Relaxed point defects in W5N6 (P63/mcm)

Each is one defect in a periodic cell, named by the atoms that it adds and removes. Nearby atoms may have rearranged, and its site needn't be the most stable one. Unless it was free, the lattice is the bulk crystal's, which may come from another functional.

One N vacancy (N47W40), relaxed in r2SCAN:
87
Lattice="-9.7807 0 0 4.8904 -8.4703 0 0 0 11.2041" pbc="T T T"
W -0.008 -5.656 0.005
W -4.947 -5.62 0.005
W -0.056 -2.851 0.005
W -4.898 -2.814 0.005
W -2.337 -7.056 0.079
W -7.227 -1.414 0.079
N -4.065 -6.997 1.431
N 0.826 -1.474 1.431
N 0.843 -7.027 1.483
N 3.254 -5.667 1.487
N -1.637 -5.617 1.471
N -4.124 -4.231 1.491
N 0.767 -4.24 1.491
N -6.528 -2.853 1.471
N -1.637 -2.804 1.487
N -4.047 -1.444 1.483
N -1.672 0 1.49
W -8.164 0 2.617
W -0.846 -7.057 2.722
W -5.736 -1.413 2.722
W -5.688 -7.087 2.78
W -3.25 -5.61 2.797
W 1.63 -5.623 2.812
W -5.749 -4.24 2.805
W -0.859 -4.23 2.805
W 1.641 -2.861 2.797
W -3.26 -2.848 2.812
W -0.797 -1.384 2.78
W -3.324 0 2.795
N -6.608 0 3.993
N -4.052 -7.048 4.082
N 0.815 -7.043 4.116
N -1.622 -5.677 4.108
N 3.275 -5.683 4.11
N -4.112 -4.237 4.119
N 0.778 -4.234 4.119
N -6.512 -2.793 4.108
N -1.616 -2.787 4.11
N -8.942 -1.423 4.082
N -4.075 -1.427 4.116
N -1.666 0 4.092
W -2.466 -7.075 5.567
W 2.441 -7.068 5.593
W -4.901 -5.66 5.593
W -0.009 -5.672 5.594
W -4.899 -2.798 5.594
W -0.011 -2.81 5.593
W -7.356 -1.396 5.567
W -2.449 -1.402 5.593
N -5.715 -7.034 7.094
N -0.838 -7.031 7.094
N -3.281 -5.69 7.094
N 1.602 -5.67 7.085
N -5.69 -4.234 7.086
N -0.8 -4.236 7.086
N -8.171 -2.78 7.094
N -3.289 -2.8 7.085
N -5.729 -1.44 7.094
N -0.825 -1.437 7.094
N -8.124 0 7.101
N -3.238 0 7.086
W -4.087 -7.092 8.427
W 0.791 -7.087 8.402
W -1.66 -5.623 8.413
W 3.234 -5.621 8.393
W -4.055 -4.241 8.4
W 0.836 -4.229 8.4
W -6.55 -2.848 8.413
W -1.657 -2.849 8.393
W -8.978 -1.378 8.427
W -4.099 -1.383 8.402
W -6.493 0 8.408
W -1.602 0 8.396
N -0.834 -7.034 9.717
N 4.049 -7.032 9.712
N -3.299 -5.68 9.738
N 1.597 -5.67 9.711
N -5.695 -4.241 9.716
N -0.805 -4.229 9.716
N -3.293 -2.801 9.711
N 1.592 -2.791 9.738
N -5.724 -1.436 9.717
N -0.841 -1.439 9.712
N -3.233 0 9.715
N -8.09 0 9.765
W 2.456 -7.052 11.199
W -2.434 -1.418 11.199
